Relaxed crystal structures

TiNbS4 (C2/m), relaxed in rev-vdW-DF2:
{"group": "C2/m", "cell": {"a": 12.937, "b": 3.364, "c": 5.838, "beta": 116.66}, "sites": [["Ti", "2a", 0, 0, 0], ["Nb", "2d", 0, 0.5, 0.5], ["S", "4i", 0.1304, 0, 0.8018], ["S", "4i", 0.3724, 0, 0.7104]]}

Nb2S (P4/nmm), relaxed in rev-vdW-DF2:
{"group": "P4/nmm", "origin": 2, "cell": {"a": 3.332, "c": 9.199}, "sites": [["Nb", "2c", 0.25, 0.25, 0.0831], ["Nb", "2c", 0.25, 0.25, 0.7283], ["S", "2c", 0.25, 0.25, 0.3739]]}

Ti3S4 (P-3m1), relaxed in rev-vdW-DF2:
{"group": "P-3m1", "cell": {"a": 3.317, "c": 12.027}, "sites": [["Ti", "1a", 0, 0, 0], ["Ti", "2c", 0, 0, 0.2675], ["S", "2d", "1/3", "2/3", 0.1305], ["S", "2d", "1/3", "2/3", 0.615]]}

Nb3S2 (I4/mmm), relaxed in rev-vdW-DF2:
{"group": "I4/mmm", "cell": {"a": 3.34, "c": 15.347}, "sites": [["Nb", "2a", 0, 0, 0], ["Nb", "4e", 0, 0, 0.393], ["S", "4e", 0, 0, 0.1709]]}

Nb2S (P4/mmm), relaxed in rev-vdW-DF2:
{"group": "P4/mmm", "cell": {"a": 3.33, "c": 18.302}, "sites": [["Nb", "1a", 0, 0, 0], ["Nb", "2h", 0.5, 0.5, 0.0917], ["S", "2g", 0, 0, 0.1432], ["S", "2h", 0.5, 0.5, 0.266], ["Nb", "2g", 0, 0, 0.3168], ["Nb", "2h", 0.5, 0.5, 0.4127], ["Nb", "1b", 0, 0, 0.5]]}

NbS2 (R-3m), relaxed in rev-vdW-DF2:
{"group": "R-3m", "cell": {"a": 3.348, "c": 18.194}, "sites": [["Nb", "3a", 0, 0, 0], ["S", "6c", 0, 0, 0.248]]}

NbS2 (P63mc), relaxed in rev-vdW-DF2:
{"group": "P6_3mc", "cell": {"a": 3.348, "c": 11.967}, "sites": [["Nb", "2b", "1/3", "2/3", 0], ["S", "2a", 0, 0, 0.13], ["S", "2b", "1/3", "2/3", 0.3703]]}

TiNbS (P4/nmm), relaxed in rev-vdW-DF2:
{"group": "P4/nmm", "origin": 2, "cell": {"a": 3.308, "c": 8.986}, "sites": [["Nb", "2c", 0.25, 0.25, 0.0828], ["Ti", "2c", 0.25, 0.25, 0.7196], ["S", "2c", 0.25, 0.25, 0.3725]]}

NbS2 (R-3m), relaxed in rev-vdW-DF2:
{"group": "R-3m", "cell": {"a": 3.348, "c": 35.82}, "sites": [["Nb", "6c", 0, 0, 0.0819], ["S", "6c", 0, 0, 0.208], ["S", "6c", 0, 0, 0.3719]]}

NbS2 (R-3m), relaxed in r2SCAN+D4:
{"group": "R-3m", "cell": {"a": 3.377, "c": 18.371}, "sites": [["Nb", "3a", 0, 0, 0], ["S", "6c", 0, 0, 0.2503]]}

NbS2 (C2/m), relaxed in rev-vdW-DF2:
{"group": "C2/m", "cell": {"a": 13.081, "b": 3.354, "c": 11.595, "beta": 116}, "sites": [["Nb", "2a", 0, 0, 0], ["Nb", "2c", 0, 0, 0.5], ["Nb", "4i", 0.4978, 0, 0.2622], ["S", "4i", 0.1262, 0, 0.2318], ["S", "4i", 0.1379, 0, 0.7328], ["S", "4i", 0.365, 0, 0.5146], ["S", "4i", 0.3705, 0, 0.0207]]}
